Relaxed structures from a DFT study of Mo substituting for Si at the coincidence interface of tetragonal MoSi2(110) with N-terminated WC-type TaN(0001)

They can include metastable forms and reference structures, such as a clean host or a free molecule. Learned potentials proposed many of the starting structures, and made any amorphous part.

A periodic cell (Mo27N36Si51Ta27), relaxed in r2SCAN with the first 30 atoms held:
141
Lattice="9.0347 0 0 4.4959 7.8367 0 0.5034 -0.3891 24.8409" pbc="T T T"
Ta 1.524 0.861 20.766
Ta 4.496 0.863 20.803
Ta 2.999 3.505 20.783
Ta 9.02 3.482 20.843
Ta 4.472 6.081 20.781
Ta 7.511 6.122 20.767
Ta 10.539 6.083 20.791
Ta 7.519 0.87 20.866
Ta 6.007 3.479 20.857
N 9.16 1.657 22.003
N 10.509 4.342 21.984
N 4.483 4.357 21.986
N 7.504 4.51 22
N 12.018 6.946 21.991
N 2.969 1.717 22.114
N 5.902 1.678 22.077
N 5.995 6.963 22.062
N 8.972 6.95 22.118
Mo 2.975 -0.02 23.654
Si 9.589 1.343 23.716
Si 7.448 5.036 23.714
Si 5.285 6.551 23.707
Si 5.327 1.342 23.775
Si 2.987 2.552 23.764
Si 9.707 6.548 23.767
Mo 9.79 3.927 23.936
Mo 7.496 -0.088 23.971
Mo 5.165 3.935 23.969
Si 11.974 5.192 24.121
Si 7.537 2.621 24.21
Si 3.572 1 1.241
Si 5.874 7.567 1.18
Si 8.13 0.984 1.3
Mo 5.835 2.312 1.338
Mo 10.379 2.322 1.26
Si 3.604 3.624 1.299
Si 10.346 4.924 1.347
Si 5.825 4.963 1.298
Mo 8.106 6.247 1.259
Mo 12.636 6.25 1.345
Si 10.36 7.561 1.301
Si 8.141 3.647 1.404
Mo 2.475 0.359 3.534
Si 2.45 2.957 3.537
Si 6.991 5.603 3.543
Si 9.216 6.886 3.537
Mo 6.99 0.368 3.562
Si 4.731 1.666 3.571
Si 9.269 1.668 3.55
Si 6.966 2.961 3.577
Mo 4.727 4.273 3.562
Mo 9.244 4.281 3.565
Si 11.52 5.6 3.561
Si 4.713 6.89 3.56
Si 3.583 0.999 5.815
Si 8.112 1.001 5.82
Mo 5.86 2.309 5.815
Mo 10.375 2.313 5.808
Si 3.598 3.623 5.8
Si 8.133 3.629 5.824
Si 5.841 4.925 5.803
Si 10.37 4.923 5.833
Mo 8.115 6.237 5.802
Mo 12.624 6.241 5.809
Si 5.854 7.549 5.821
Si 10.379 7.548 5.817
Mo 4.718 4.284 8.013
Si 7.005 5.593 8.036
Mo 2.466 0.343 8.08
Mo 7.001 0.349 8.09
Si 4.715 1.667 8.072
Si 9.261 1.656 8.097
Si 2.462 2.953 8.105
Si 6.994 2.963 8.054
Mo 9.255 4.274 8.08
Si 11.513 5.581 8.114
Si 4.715 6.883 8.106
Si 9.235 6.873 8.067
Si 5.921 4.841 10.121
Mo 5.829 2.373 10.189
Mo 10.373 2.287 10.331
Si 3.652 3.627 10.348
Si 8.159 3.624 10.329
Mo 8.109 6.209 10.308
Mo 12.666 6.18 10.291
Si 10.222 7.651 10.268
Si 3.553 1.035 10.391
Si 8.074 1.122 10.394
Si 10.479 4.799 10.387
Si 5.912 7.528 10.442
Si 6.361 1.144 12.228
Mo 10.754 6.378 12.297
Mo 5.397 5.458 12.443
Mo 8.724 -0.008 12.505
Si 8.22 5.695 12.643
Si 10.568 2.609 12.838
N 10.519 4.255 13.712
N 7.552 4.497 13.734
N 6.016 1.728 13.818
N 2.856 1.833 13.778
N 9.136 1.776 13.763
N 4.496 4.409 13.791
N 5.91 6.942 13.823
N 9.04 6.863 13.775
N 11.97 6.966 13.92
Ta 4.461 0.889 14.993
Ta 6.035 3.492 15.009
Ta 1.503 0.862 15.083
Ta 7.553 0.924 15.088
Ta 3.032 3.504 15.057
Ta 9.001 3.514 15.063
Ta 10.511 6.046 15.113
Ta 4.478 6.1 15.109
Ta 7.483 6.135 15.13
N 3.009 1.75 16.511
N 6.007 1.745 16.491
N 9.033 1.753 16.539
N 10.516 4.347 16.523
N 4.526 4.355 16.527
N 7.511 4.366 16.518
N 9.018 6.981 16.516
N 5.991 6.968 16.559
N 12.018 6.98 16.56
Ta 1.5 0.877 17.937
Ta 4.513 0.877 17.921
Ta 3.003 3.483 17.925
Ta 6.01 3.484 17.932
Ta 9.017 3.485 17.943
Ta 4.494 6.098 17.949
Ta 7.507 6.1 17.945
Ta 10.516 6.102 17.947
Ta 7.518 0.877 17.956
N 3.01 1.755 19.335
N 4.505 4.349 19.33
N 10.522 4.352 19.333
N 5.99 6.964 19.333
N 9.023 6.973 19.342
N 12.018 6.972 19.342
N 6.008 1.744 19.37
N 9.028 1.745 19.358
N 7.511 4.356 19.352

A periodic cell (Mo27N36Si51Ta27), relaxed in r2SCAN with the first 30 atoms held:
141
Lattice="9.0347 0 0 4.4959 7.8367 0 0.5034 -0.3891 24.8409" pbc="T T T"
Ta 1.524 0.861 20.766
Ta 4.496 0.863 20.803
Ta 2.999 3.505 20.783
Ta 9.02 3.482 20.843
Ta 4.472 6.081 20.781
Ta 7.511 6.122 20.767
Ta 10.539 6.083 20.791
Ta 7.519 0.87 20.866
Ta 6.007 3.479 20.857
N 9.16 1.657 22.003
N 10.509 4.342 21.984
N 4.483 4.357 21.986
N 7.504 4.51 22
N 12.018 6.946 21.991
N 2.969 1.717 22.114
N 5.902 1.678 22.077
N 5.995 6.963 22.062
N 8.972 6.95 22.118
Mo 2.975 -0.02 23.654
Si 9.589 1.343 23.716
Si 7.448 5.036 23.714
Si 5.285 6.551 23.707
Si 5.327 1.342 23.775
Si 2.987 2.552 23.764
Si 9.707 6.548 23.767
Mo 9.79 3.927 23.936
Mo 7.496 -0.088 23.971
Mo 5.165 3.935 23.969
Si 11.974 5.192 24.121
Si 7.537 2.621 24.21
Si 5.856 7.589 1.19
Si 3.553 1.025 1.255
Si 8.111 1.005 1.313
Mo 5.818 2.336 1.348
Mo 10.359 2.346 1.274
Si 3.587 3.647 1.311
Si 5.806 4.984 1.309
Mo 8.088 6.271 1.272
Si 10.343 7.583 1.311
Si 8.12 3.671 1.415
Si 10.327 4.947 1.356
Mo 12.616 6.272 1.357
Mo 2.44 0.402 3.553
Mo 6.955 0.409 3.583
Si 4.699 1.711 3.595
Si 9.231 1.71 3.569
Si 2.415 3 3.559
Si 6.93 3.004 3.596
Mo 4.692 4.315 3.582
Mo 9.208 4.324 3.586
Si 6.955 5.643 3.565
Si 11.484 5.642 3.581
Si 4.677 6.932 3.579
Si 9.182 6.928 3.554
Si 3.532 1.062 5.831
Mo 10.323 2.371 5.831
Si 3.552 3.691 5.832
Si 5.788 4.981 5.841
Mo 8.054 6.303 5.825
Mo 12.576 6.302 5.837
Si 5.803 7.612 5.842
Si 10.331 7.61 5.847
Si 8.062 1.068 5.856
Mo 5.808 2.375 5.853
Si 8.074 3.684 5.85
Si 10.311 4.984 5.877
Mo 2.397 0.429 8.106
Mo 6.933 0.434 8.128
Si 4.657 1.747 8.089
Si 2.376 3.029 8.106
Mo 4.647 4.357 8.09
Mo 9.208 4.366 8.07
Si 6.96 5.664 8.061
Si 11.445 5.66 8.124
Si 4.634 6.971 8.127
Si 9.178 6.957 8.091
Si 9.172 1.758 8.152
Si 6.931 3.059 8.175
Si 5.88 5.121 10.187
Si 5.67 -0.076 10.291
Si 3.48 1.144 10.346
Mo 5.702 2.486 10.314
Si 3.442 3.702 10.34
Mo 8.026 6.379 10.336
Si 7.986 1.523 10.449
Mo 10.313 2.355 10.375
Si 10.111 4.809 10.45
Mo 12.56 6.259 10.363
Si 5.776 7.623 10.396
Mo 7.668 4.097 11.749
Si 4.928 4.277 12.13
Si 6.41 1.13 12.267
Mo 10.766 6.398 12.255
Mo 8.712 0.088 12.44
Si 7.592 6.837 12.641
Si 10.627 2.623 12.846
N 10.577 4.238 13.721
N 7.536 4.321 13.72
N 6.169 6.989 13.702
N 2.896 1.809 13.775
N 9.169 1.752 13.752
N 4.559 4.332 13.799
N 12.05 6.902 13.847
N 8.984 6.975 13.756
N 6.026 1.665 13.86
Ta 4.488 0.879 15.042
Ta 6.049 3.425 15.034
Ta 9.03 3.472 15.031
Ta 4.556 6.06 15.038
Ta 1.541 0.827 15.083
Ta 7.593 0.847 15.083
Ta 3.053 3.482 15.073
Ta 7.549 6.037 15.107
Ta 10.532 6.032 15.068
N 3.022 1.729 16.521
N 6.036 1.707 16.514
N 9.052 1.72 16.537
N 4.545 4.345 16.502
N 7.536 4.314 16.509
N 10.543 4.336 16.507
N 6.028 6.933 16.518
N 12.05 6.944 16.519
N 9.039 6.955 16.51
Ta 1.516 0.855 17.932
Ta 4.528 0.858 17.933
Ta 3.018 3.471 17.925
Ta 6.029 3.464 17.935
Ta 9.036 3.464 17.934
Ta 4.516 6.08 17.919
Ta 7.526 6.077 17.934
Ta 10.535 6.084 17.93
Ta 7.538 0.855 17.951
N 3.016 1.746 19.337
N 4.515 4.344 19.325
N 7.524 4.345 19.349
N 10.531 4.344 19.326
N 6 6.951 19.323
N 9.033 6.958 19.338
N 12.032 6.955 19.331
N 6.021 1.732 19.373
N 9.039 1.735 19.353

A periodic cell (Mo26N36Si52Ta27), relaxed in r2SCAN with the first 30 atoms held:
141
Lattice="9.0347 0 0 4.4959 7.8367 0 0.5034 -0.3891 24.8409" pbc="T T T"
Ta 1.524 0.861 20.766
Ta 4.496 0.863 20.803
Ta 2.999 3.505 20.783
Ta 9.02 3.482 20.843
Ta 4.472 6.081 20.781
Ta 7.511 6.122 20.767
Ta 10.539 6.083 20.791
Ta 7.519 0.87 20.866
Ta 6.007 3.479 20.857
N 9.16 1.657 22.003
N 10.509 4.342 21.984
N 4.483 4.357 21.986
N 7.504 4.51 22
N 12.018 6.946 21.991
N 2.969 1.717 22.114
N 5.902 1.678 22.077
N 5.995 6.963 22.062
N 8.972 6.95 22.118
Mo 2.975 -0.02 23.654
Si 9.589 1.343 23.716
Si 7.448 5.036 23.714
Si 5.285 6.551 23.707
Si 5.327 1.342 23.775
Si 2.987 2.552 23.764
Si 9.707 6.548 23.767
Mo 9.79 3.927 23.936
Mo 7.496 -0.088 23.971
Mo 5.165 3.935 23.969
Si 11.974 5.192 24.121
Si 7.537 2.621 24.21
Si 3.56 1.009 1.249
Si 5.863 7.575 1.186
Si 8.118 0.991 1.307
Mo 5.825 2.321 1.345
Mo 10.367 2.331 1.27
Si 3.594 3.633 1.306
Si 5.813 4.97 1.306
Mo 8.095 6.256 1.27
Si 10.349 7.569 1.306
Si 8.129 3.656 1.41
Si 10.334 4.932 1.353
Mo 12.623 6.257 1.355
Mo 2.453 0.374 3.55
Si 2.43 2.973 3.55
Si 9.193 6.901 3.548
Mo 6.968 0.383 3.577
Si 4.71 1.682 3.584
Si 9.246 1.683 3.556
Si 6.943 2.976 3.59
Mo 4.705 4.288 3.579
Mo 9.222 4.297 3.58
Si 6.968 5.618 3.557
Si 11.498 5.615 3.574
Si 4.689 6.904 3.575
Si 3.552 1.02 5.826
Si 8.076 1.023 5.836
Mo 5.825 2.334 5.841
Mo 10.34 2.337 5.82
Si 8.096 3.65 5.84
Si 3.576 3.654 5.83
Si 5.806 4.945 5.832
Si 10.334 4.948 5.848
Mo 8.079 6.257 5.823
Mo 12.592 6.262 5.836
Si 5.821 7.569 5.835
Si 10.347 7.57 5.835
Mo 2.425 0.375 8.085
Mo 6.958 0.378 8.119
Si 4.678 1.702 8.105
Si 9.206 1.676 8.099
Si 2.394 2.971 8.071
Si 6.938 3.004 8.105
Mo 4.675 4.317 8.091
Mo 9.211 4.297 8.094
Si 6.965 5.626 8.074
Si 11.472 5.606 8.146
Si 4.673 6.907 8.139
Si 9.2 6.907 8.08
Si 5.669 -0.122 10.315
Mo 10.308 2.304 10.328
Mo 5.76 2.433 10.26
Si 3.457 3.547 10.267
Si 5.939 4.986 10.287
Mo 8.086 6.263 10.308
Si 3.485 1.021 10.384
Si 8.022 1.178 10.405
Si 8.096 3.672 10.371
Si 10.307 4.836 10.425
Mo 12.607 6.207 10.363
Si 5.864 7.538 10.434
Si 4.58 4.448 12.077
Si 6.406 1.168 12.256
Mo 10.727 6.41 12.3
Mo 8.72 0.028 12.51
Si 7.608 6.024 12.736
Si 10.572 2.625 12.832
N 9.154 1.788 13.743
N 10.541 4.249 13.714
N 6.118 6.892 13.732
N 6.029 1.716 13.843
N 2.867 1.836 13.769
N 4.545 4.361 13.786
N 7.54 4.526 13.793
N 9.015 6.887 13.781
N 12.018 6.915 13.887
Ta 1.534 0.815 15.048
Ta 4.481 0.882 15.004
Ta 6.054 3.482 15.015
Ta 8.988 3.529 15.025
Ta 4.547 6.081 15.049
Ta 7.589 0.897 15.077
Ta 3.044 3.495 15.056
Ta 10.526 6.043 15.09
Ta 7.539 6.115 15.195
N 3.019 1.738 16.503
N 6.03 1.731 16.5
N 9.042 1.735 16.532
N 7.529 4.347 16.538
N 10.529 4.342 16.508
N 4.541 4.354 16.498
N 6.004 6.959 16.549
N 9.05 6.984 16.534
N 12.044 6.971 16.536
Ta 1.509 0.871 17.926
Ta 4.527 0.874 17.926
Ta 7.532 0.869 17.948
Ta 3.014 3.479 17.918
Ta 6.023 3.476 17.933
Ta 9.031 3.475 17.935
Ta 4.505 6.092 17.927
Ta 10.534 6.098 17.94
Ta 7.521 6.095 17.963
N 3.014 1.752 19.333
N 4.511 4.349 19.325
N 10.529 4.349 19.329
N 5.992 6.963 19.33
N 9.034 6.97 19.346
N 12.029 6.965 19.336
N 6.016 1.74 19.372
N 9.038 1.742 19.352
N 7.521 4.348 19.356

A periodic cell (Mo27N36Si51Ta27), relaxed in r2SCAN with the first 30 atoms held:
141
Lattice="9.0347 0 0 4.4959 7.8367 0 0.5034 -0.3891 24.8409" pbc="T T T"
Ta 1.524 0.861 20.766
Ta 4.496 0.863 20.803
Ta 2.999 3.505 20.783
Ta 9.02 3.482 20.843
Ta 4.472 6.081 20.781
Ta 7.511 6.122 20.767
Ta 10.539 6.083 20.791
Ta 7.519 0.87 20.866
Ta 6.007 3.479 20.857
N 9.16 1.657 22.003
N 10.509 4.342 21.984
N 4.483 4.357 21.986
N 7.504 4.51 22
N 12.018 6.946 21.991
N 2.969 1.717 22.114
N 5.902 1.678 22.077
N 5.995 6.963 22.062
N 8.972 6.95 22.118
Mo 2.975 -0.02 23.654
Si 9.589 1.343 23.716
Si 7.448 5.036 23.714
Si 5.285 6.551 23.707
Si 5.327 1.342 23.775
Si 2.987 2.552 23.764
Si 9.707 6.548 23.767
Mo 9.79 3.927 23.936
Mo 7.496 -0.088 23.971
Mo 5.165 3.935 23.969
Si 11.974 5.192 24.121
Si 7.537 2.621 24.21
Si 5.87 7.58 1.187
Si 3.567 1.015 1.254
Si 8.124 0.997 1.31
Mo 10.375 2.337 1.276
Si 3.601 3.639 1.309
Si 5.82 4.976 1.308
Mo 8.102 6.263 1.276
Si 10.357 7.575 1.31
Mo 5.832 2.327 1.351
Si 8.136 3.662 1.412
Si 10.341 4.938 1.355
Mo 12.63 6.263 1.358
Mo 2.468 0.387 3.56
Mo 6.983 0.394 3.586
Si 4.725 1.694 3.589
Si 9.261 1.693 3.562
Si 2.445 2.984 3.556
Si 6.957 2.987 3.596
Mo 4.721 4.3 3.586
Mo 9.236 4.308 3.585
Si 6.984 5.631 3.561
Si 11.514 5.628 3.578
Si 4.706 6.917 3.582
Si 9.208 6.913 3.554
Si 3.576 1.037 5.834
Si 8.098 1.038 5.844
Mo 10.36 2.358 5.83
Si 3.599 3.668 5.837
Si 8.117 3.666 5.844
Si 5.829 4.963 5.827
Si 10.353 4.964 5.849
Mo 8.104 6.272 5.832
Mo 12.613 6.279 5.845
Si 10.367 7.588 5.848
Mo 5.847 2.349 5.855
Si 5.848 7.591 5.867
Mo 2.452 0.393 8.085
Mo 6.989 0.402 8.146
Si 4.694 1.715 8.146
Si 9.241 1.691 8.122
Si 2.418 2.984 8.066
Si 6.967 3.019 8.097
Mo 4.709 4.343 8.098
Mo 9.23 4.32 8.11
Si 6.989 5.65 8.075
Si 11.493 5.634 8.145
Si 4.705 6.936 8.131
Si 9.213 6.939 8.093
Si 3.481 3.567 10.21
Si 5.566 -0.03 10.283
Mo 5.75 2.47 10.297
Si 5.954 5.012 10.285
Mo 8.11 6.288 10.334
Si 8.036 1.17 10.444
Mo 10.355 2.352 10.365
Si 8.12 3.687 10.351
Si 10.381 4.904 10.394
Mo 12.667 6.221 10.366
Si 5.94 7.557 10.43
Mo 3.413 1.238 11.475
Si 4.56 4.535 12.089
Si 6.387 1.157 12.268
Mo 10.675 6.466 12.284
Mo 8.751 -0.052 12.565
Si 7.986 5.737 12.662
Si 10.448 2.68 12.831
N 2.9 1.76 13.554
N 9.13 1.777 13.735
N 10.522 4.234 13.726
N 4.531 4.342 13.781
N 7.569 4.45 13.774
N 9.018 6.827 13.78
N 5.931 6.953 13.8
N 6.049 1.716 13.854
N 11.984 6.926 13.895
Ta 1.505 0.823 15.038
Ta 4.5 0.843 15.009
Ta 3.036 3.463 15.025
Ta 6.041 3.472 15.015
Ta 7.555 0.879 15.105
Ta 8.995 3.501 15.068
Ta 10.523 6.03 15.098
Ta 4.51 6.072 15.069
Ta 7.469 6.122 15.121
N 3.018 1.724 16.473
N 6.015 1.724 16.503
N 9.03 1.731 16.537
N 4.52 4.332 16.491
N 7.512 4.35 16.52
N 10.521 4.327 16.508
N 5.982 6.957 16.541
N 9.02 6.965 16.515
N 12.023 6.964 16.548
Ta 1.502 0.866 17.921
Ta 4.515 0.864 17.919
Ta 3.005 3.467 17.909
Ta 6.011 3.471 17.931
Ta 9.021 3.471 17.941
Ta 4.493 6.084 17.932
Ta 7.507 6.089 17.944
Ta 10.52 6.089 17.941
Ta 7.523 0.864 17.956
N 3.009 1.748 19.328
N 4.503 4.342 19.323
N 10.524 4.343 19.327
N 5.99 6.96 19.326
N 9.024 6.964 19.34
N 12.021 6.961 19.337
N 6.01 1.737 19.37
N 9.033 1.738 19.353
N 7.513 4.349 19.352

A periodic cell (Mo27N36Si51Ta27), relaxed in r2SCAN with the first 30 atoms held:
141
Lattice="9.0347 0 0 4.4959 7.8367 0 0.5034 -0.3891 24.8409" pbc="T T T"
Ta 1.524 0.861 20.766
Ta 4.496 0.863 20.803
Ta 2.999 3.505 20.783
Ta 9.02 3.482 20.843
Ta 4.472 6.081 20.781
Ta 7.511 6.122 20.767
Ta 10.539 6.083 20.791
Ta 7.519 0.87 20.866
Ta 6.007 3.479 20.857
N 9.16 1.657 22.003
N 10.509 4.342 21.984
N 4.483 4.357 21.986
N 7.504 4.51 22
N 12.018 6.946 21.991
N 2.969 1.717 22.114
N 5.902 1.678 22.077
N 5.995 6.963 22.062
N 8.972 6.95 22.118
Mo 2.975 -0.02 23.654
Si 9.589 1.343 23.716
Si 7.448 5.036 23.714
Si 5.285 6.551 23.707
Si 5.327 1.342 23.775
Si 2.987 2.552 23.764
Si 9.707 6.548 23.767
Mo 9.79 3.927 23.936
Mo 7.496 -0.088 23.971
Mo 5.165 3.935 23.969
Si 11.974 5.192 24.121
Si 7.537 2.621 24.21
Si 3.563 1.02 1.247
Si 5.866 7.585 1.183
Si 8.12 1.002 1.306
Mo 5.828 2.332 1.347
Mo 10.37 2.342 1.273
Si 3.597 3.644 1.306
Si 5.816 4.981 1.304
Mo 8.098 6.268 1.271
Si 10.353 7.58 1.306
Si 8.132 3.668 1.408
Si 10.337 4.943 1.352
Mo 12.627 6.268 1.353
Si 2.437 2.993 3.548
Si 9.2 6.922 3.544
Mo 2.46 0.395 3.552
Mo 6.975 0.403 3.576
Si 4.717 1.703 3.585
Si 9.253 1.703 3.554
Si 6.949 2.997 3.588
Mo 4.712 4.309 3.579
Mo 9.228 4.318 3.582
Si 6.975 5.639 3.555
Si 11.506 5.636 3.571
Si 4.697 6.925 3.571
Si 3.562 1.05 5.826
Si 8.089 1.054 5.828
Mo 5.836 2.364 5.841
Mo 10.353 2.365 5.823
Si 3.587 3.683 5.828
Si 8.104 3.679 5.837
Si 5.818 4.974 5.829
Si 10.344 4.978 5.845
Mo 8.087 6.289 5.827
Mo 12.605 6.292 5.834
Si 5.833 7.601 5.834
Si 10.355 7.599 5.834
Mo 2.438 0.42 8.11
Mo 6.979 0.414 8.109
Si 4.699 1.74 8.096
Si 9.219 1.715 8.099
Si 2.41 3.01 8.068
Si 6.96 3.046 8.109
Mo 9.229 4.326 8.088
Mo 4.695 4.355 8.096
Si 11.486 5.641 8.13
Si 6.981 5.661 8.069
Si 4.691 6.943 8.123
Si 9.202 6.938 8.087
Si 5.722 -0.082 10.262
Mo 10.313 2.357 10.338
Mo 5.774 2.472 10.261
Si 3.456 3.615 10.264
Si 5.976 5.029 10.288
Mo 8.121 6.342 10.285
Mo 12.635 6.254 10.343
Si 3.529 1.109 10.399
Si 8.028 1.253 10.392
Si 8.117 3.758 10.429
Si 10.318 4.906 10.391
Si 5.882 7.534 10.434
Si 4.63 4.427 12.073
Si 6.399 1.194 12.254
Mo 10.692 6.472 12.275
Mo 8.683 -0.006 12.458
Mo 3.039 -0.14 12.769
Si 10.449 2.705 12.807
N 2.858 1.756 13.693
N 10.527 4.243 13.731
N 5.986 6.96 13.746
N 9.156 1.772 13.753
N 4.524 4.339 13.781
N 9.077 6.953 13.768
N 6.029 1.698 13.864
N 7.516 4.314 13.929
N 12.016 6.928 13.884
Ta 3.025 3.483 15.035
Ta 6.046 3.458 15.033
Ta 7.513 6.02 15.037
Ta 1.492 0.833 15.09
Ta 4.504 0.881 15.056
Ta 7.563 0.867 15.1
Ta 8.972 3.5 15.058
Ta 10.516 6.038 15.078
Ta 4.506 6.062 15.054
N 3.007 1.718 16.51
N 6.027 1.718 16.522
N 9.031 1.727 16.547
N 4.509 4.341 16.493
N 10.528 4.339 16.512
N 6.016 6.938 16.526
N 9.018 6.957 16.512
N 12.028 6.955 16.531
N 7.515 4.331 16.563
Ta 1.504 0.856 17.933
Ta 4.519 0.859 17.934
Ta 3.004 3.468 17.917
Ta 6.012 3.469 17.947
Ta 9.026 3.469 17.95
Ta 4.503 6.082 17.924
Ta 7.513 6.082 17.931
Ta 10.523 6.087 17.935
Ta 7.527 0.858 17.959
N 3.011 1.747 19.334
N 4.503 4.345 19.325
N 10.527 4.345 19.329
N 5.994 6.952 19.323
N 9.025 6.958 19.338
N 12.025 6.956 19.335
N 6.014 1.733 19.375
N 9.033 1.735 19.357
N 7.516 4.349 19.355

A periodic cell (Mo27N36Si51Ta27), relaxed in r2SCAN with the first 30 atoms held:
141
Lattice="9.0347 0 0 4.4959 7.8367 0 0.5034 -0.3891 24.8409" pbc="T T T"
Ta 1.524 0.861 20.766
Ta 4.496 0.863 20.803
Ta 2.999 3.505 20.783
Ta 9.02 3.482 20.843
Ta 4.472 6.081 20.781
Ta 7.511 6.122 20.767
Ta 10.539 6.083 20.791
Ta 7.519 0.87 20.866
Ta 6.007 3.479 20.857
N 9.16 1.657 22.003
N 10.509 4.342 21.984
N 4.483 4.357 21.986
N 7.504 4.51 22
N 12.018 6.946 21.991
N 2.969 1.717 22.114
N 5.902 1.678 22.077
N 5.995 6.963 22.062
N 8.972 6.95 22.118
Mo 2.975 -0.02 23.654
Si 9.589 1.343 23.716
Si 7.448 5.036 23.714
Si 5.285 6.551 23.707
Si 5.327 1.342 23.775
Si 2.987 2.552 23.764
Si 9.707 6.548 23.767
Mo 9.79 3.927 23.936
Mo 7.496 -0.088 23.971
Mo 5.165 3.935 23.969
Si 11.974 5.192 24.121
Si 7.537 2.621 24.21
Si 3.567 1.008 1.245
Si 5.869 7.574 1.183
Si 8.126 0.991 1.303
Mo 5.831 2.32 1.34
Mo 10.374 2.33 1.262
Si 3.6 3.631 1.303
Si 10.342 4.931 1.349
Si 5.82 4.969 1.301
Mo 8.102 6.255 1.261
Mo 12.632 6.257 1.347
Si 10.356 7.568 1.304
Si 8.136 3.654 1.406
Mo 2.468 0.374 3.537
Si 2.445 2.971 3.545
Si 6.981 5.615 3.549
Si 9.208 6.901 3.538
Mo 6.983 0.381 3.564
Si 4.722 1.68 3.58
Si 9.259 1.681 3.553
Si 6.958 2.974 3.583
Mo 4.718 4.287 3.567
Mo 9.237 4.295 3.567
Si 11.513 5.614 3.567
Si 4.705 6.904 3.564
Si 3.571 1.019 5.835
Si 8.103 1.023 5.835
Mo 5.849 2.332 5.822
Mo 10.359 2.338 5.807
Si 3.594 3.648 5.819
Si 8.12 3.645 5.827
Si 5.829 4.944 5.817
Si 10.359 4.945 5.835
Mo 8.103 6.249 5.8
Mo 12.615 6.264 5.82
Si 5.838 7.568 5.82
Si 10.366 7.569 5.815
Mo 2.476 0.376 8.032
Si 7 5.641 8.034
Mo 6.978 0.384 8.099
Si 4.692 1.7 8.089
Si 9.257 1.653 8.119
Si 2.43 2.961 8.081
Si 6.972 3.003 8.072
Mo 4.699 4.317 8.057
Mo 9.247 4.292 8.076
Si 11.503 5.607 8.123
Si 4.708 6.916 8.136
Si 9.231 6.912 8.058
Si 5.961 5.029 10.146
Mo 5.763 2.47 10.232
Si 5.688 -0.105 10.278
Si 8.038 1.161 10.347
Mo 10.321 2.312 10.349
Si 3.519 3.59 10.293
Si 8.113 3.644 10.331
Mo 8.173 6.208 10.28
Si 3.369 0.926 10.412
Si 10.418 4.804 10.364
Mo 12.608 6.262 10.35
Mo 6.065 7.013 11.725
Si 4.75 4.571 12.106
Si 6.292 1.237 12.232
Mo 10.695 6.392 12.27
Mo 8.532 0.212 12.541
Si 8.183 5.627 12.65
Si 10.58 2.629 12.837
N 10.53 4.247 13.729
N 2.859 1.834 13.781
N 9.104 1.831 13.757
N 4.534 4.359 13.796
N 7.6 4.443 13.79
N 9.058 6.832 13.778
N 6.031 6.926 13.768
N 5.99 1.72 13.858
N 11.99 6.935 13.882
Ta 4.46 0.877 15.011
Ta 6.04 3.473 15.023
Ta 1.498 0.845 15.056
Ta 7.531 0.897 15.115
Ta 3.032 3.493 15.071
Ta 9.006 3.502 15.08
Ta 10.534 6.039 15.107
Ta 4.504 6.082 15.061
Ta 7.511 6.118 15.113
N 3.006 1.738 16.513
N 6.003 1.736 16.511
N 9.031 1.737 16.547
N 10.527 4.34 16.532
N 4.53 4.351 16.505
N 7.518 4.354 16.53
N 5.992 6.96 16.528
N 9.026 6.975 16.522
N 12.026 6.968 16.545
Ta 1.5 0.868 17.929
Ta 4.513 0.87 17.927
Ta 3.006 3.478 17.928
Ta 6.015 3.48 17.935
Ta 9.021 3.478 17.949
Ta 4.499 6.093 17.927
Ta 7.509 6.096 17.94
Ta 10.522 6.096 17.946
Ta 7.521 0.87 17.961
N 3.008 1.751 19.335
N 10.525 4.348 19.334
N 4.506 4.351 19.327
N 5.99 6.961 19.325
N 9.024 6.968 19.342
N 12.025 6.964 19.338
N 6.01 1.741 19.374
N 9.033 1.74 19.358
N 7.514 4.355 19.354
